Relaxed structures: ScRh3B4

One point defect at a time was put into ScRh3B4: B vacancy (8-fold site); Sc vacancy; Rh vacancy. The perfect cell has 32 atoms. Its lattice was held, and the atoms relaxed.

ScRh3B4 (P63/m), relaxed in r2SCAN:
{"group": "P6_3/m", "cell": {"a": 7.69, "c": 3.289}, "sites": [["B", "2b", 0, 0, 0], ["B", "6h", 0.0469, 0.5919, 0.75], ["Rh", "6h", 0.0814, 0.332, 0.75], ["Sc", "2c", "1/3", "2/3", 0.25]]}

ScRh3B4 (P63/m), relaxed in PBEsol:
{"group": "P6_3/m", "cell": {"a": 7.603, "c": 3.302}, "sites": [["B", "2b", 0, 0, 0], ["B", "6h", 0.0472, 0.455, 0.25], ["Rh", "6h", 0.0794, 0.7504, 0.25], ["Sc", "2d", "1/3", "2/3", 0.75]]}

A neutral B vacancy (8-fold site) in ScRh3B4 (P63/m), 32-atom cell, relaxed in r2SCAN:
{"group": "P-3", "cell": {"a": 7.69, "c": 6.578}, "sites": [["B", "1b", 0, 0, 0.5], ["B", "2c", 0, 0, 0.2326], ["B", "6g", 0.0446, 0.5927, 0.879], ["B", "6g", 0.0448, 0.5893, 0.3758], ["Rh", "6g", 0.0793, 0.3273, 0.3733], ["Rh", "6g", 0.08, 0.3277, 0.8716], ["Sc", "2d", "1/3", "2/3", 0.1253], ["Sc", "2d", "1/3", "2/3", 0.6273]]}

A neutral B vacancy (8-fold site) in ScRh3B4 (P63/m), 32-atom cell, relaxed in PBEsol:
{"group": "P-3", "cell": {"a": 7.603, "c": 6.604}, "sites": [["B", "1b", 0, 0, 0.5], ["B", "2c", 0, 0, 0.2276], ["B", "6g", 0.0449, 0.4518, 0.1216], ["B", "6g", 0.0451, 0.4557, 0.6243], ["Rh", "6g", 0.0777, 0.7537, 0.6263], ["Rh", "6g", 0.0779, 0.7529, 0.1278], ["Sc", "2d", "1/3", "2/3", 0.373], ["Sc", "2d", "1/3", "2/3", 0.8749]]}

A neutral Sc vacancy in ScRh3B4 (P63/m), 32-atom cell, relaxed in r2SCAN:
{"group": "P-6", "cell": {"a": 7.69, "c": 6.578}, "sites": [["B", "2g", 0, 0, 0.1244], ["B", "2g", 0, 0, 0.3746], ["B", "3j", 0.0468, 0.5931, 0], ["B", "3k", 0.0234, 0.5716, 0.5], ["B", "6l", 0.4602, 0.0545, 0.2576], ["Rh", "3j", 0.078, 0.3334, 0], ["Rh", "3k", 0.0808, 0.3285, 0.5], ["Rh", "6l", 0.3308, 0.252, 0.2503], ["Sc", "1e", "2/3", "1/3", 0], ["Sc", "2h", "1/3", "2/3", 0.2537]]}

A neutral Sc vacancy in ScRh3B4 (P63/m), 32-atom cell, relaxed in PBEsol:
{"group": "P-6", "cell": {"a": 7.603, "c": 6.604}, "sites": [["B", "2g", 0, 0, 0.1254], ["B", "2g", 0, 0, 0.3756], ["B", "3j", 0.025, 0.4514, 0], ["B", "3k", 0.0468, 0.4539, 0.5], ["B", "6l", 0.4604, 0.4057, 0.2427], ["Rh", "3j", 0.0797, 0.754, 0], ["Rh", "3k", 0.0764, 0.7465, 0.5], ["Rh", "6l", 0.3272, 0.0771, 0.2498], ["Sc", "1f", "2/3", "1/3", 0.5], ["Sc", "2h", "1/3", "2/3", 0.2464]]}

A neutral Rh vacancy in ScRh3B4 (P63/m), 32-atom cell, relaxed in r2SCAN:
31
Lattice="0 0 6.5784 7.6905 0 0 3.8452 6.6601 0" pbc="T T T"
B 11.446 6.647 0.001
B 4.101 0.297 0.822
Rh 6.049 1.657 0.822
B 1.904 2.841 0.822
B 5.244 3.641 0.822
Rh 3.231 4.475 0.822
Sc 7.692 4.457 0.822
B 11.446 6.647 1.643
Rh 8.381 2.194 2.426
B 6.3 3.03 2.443
B 7.216 6.371 2.412
Sc 3.826 2.176 2.452
B 9.625 3.947 2.453
Rh 5.459 5.019 2.456
Rh 9.334 6.099 2.465
B 0.055 0.014 3.283
B 4.404 0.271 4.111
Rh 2.27 0.527 4.111
Rh 6.12 1.693 4.111
B 1.939 2.673 4.111
B 5.224 3.654 4.111
Rh 3.19 4.433 4.111
Sc 7.692 4.424 4.111
B 0.055 0.014 4.94
Sc 3.826 2.176 5.771
Rh 8.381 2.194 5.797
B 6.3 3.03 5.78
B 9.625 3.947 5.77
Rh 5.459 5.019 5.767
Rh 9.334 6.099 5.758
B 7.216 6.371 5.811

A neutral Rh vacancy in ScRh3B4 (P63/m), 32-atom cell, relaxed in PBEsol:
31
Lattice="0 0 6.6037 7.603 0 0 3.8015 6.5844 0" pbc="T T T"
B 11.327 6.574 0.002
B 4.079 0.3 0.825
Rh 6 1.628 0.825
B 1.894 2.784 0.825
B 5.185 3.597 0.825
Rh 3.187 4.44 0.825
Sc 7.608 4.398 0.825
B 11.327 6.574 1.649
Rh 8.287 2.143 2.432
B 7.117 6.294 2.415
Sc 3.788 2.159 2.464
B 6.234 2.996 2.454
B 9.513 3.9 2.463
Rh 5.377 4.97 2.462
Rh 9.232 6.05 2.473
B 0.042 0.009 3.296
B 4.353 0.277 4.127
Rh 2.231 0.508 4.127
Rh 6.07 1.664 4.127
B 1.914 2.643 4.127
B 5.163 3.616 4.127
Rh 3.147 4.41 4.127
Sc 7.607 4.373 4.127
B 0.042 0.009 4.959
Rh 8.287 2.143 5.823
Sc 3.788 2.159 5.791
B 6.234 2.996 5.8
B 9.513 3.9 5.792
Rh 5.377 4.97 5.793
Rh 9.232 6.05 5.782
B 7.117 6.294 5.839
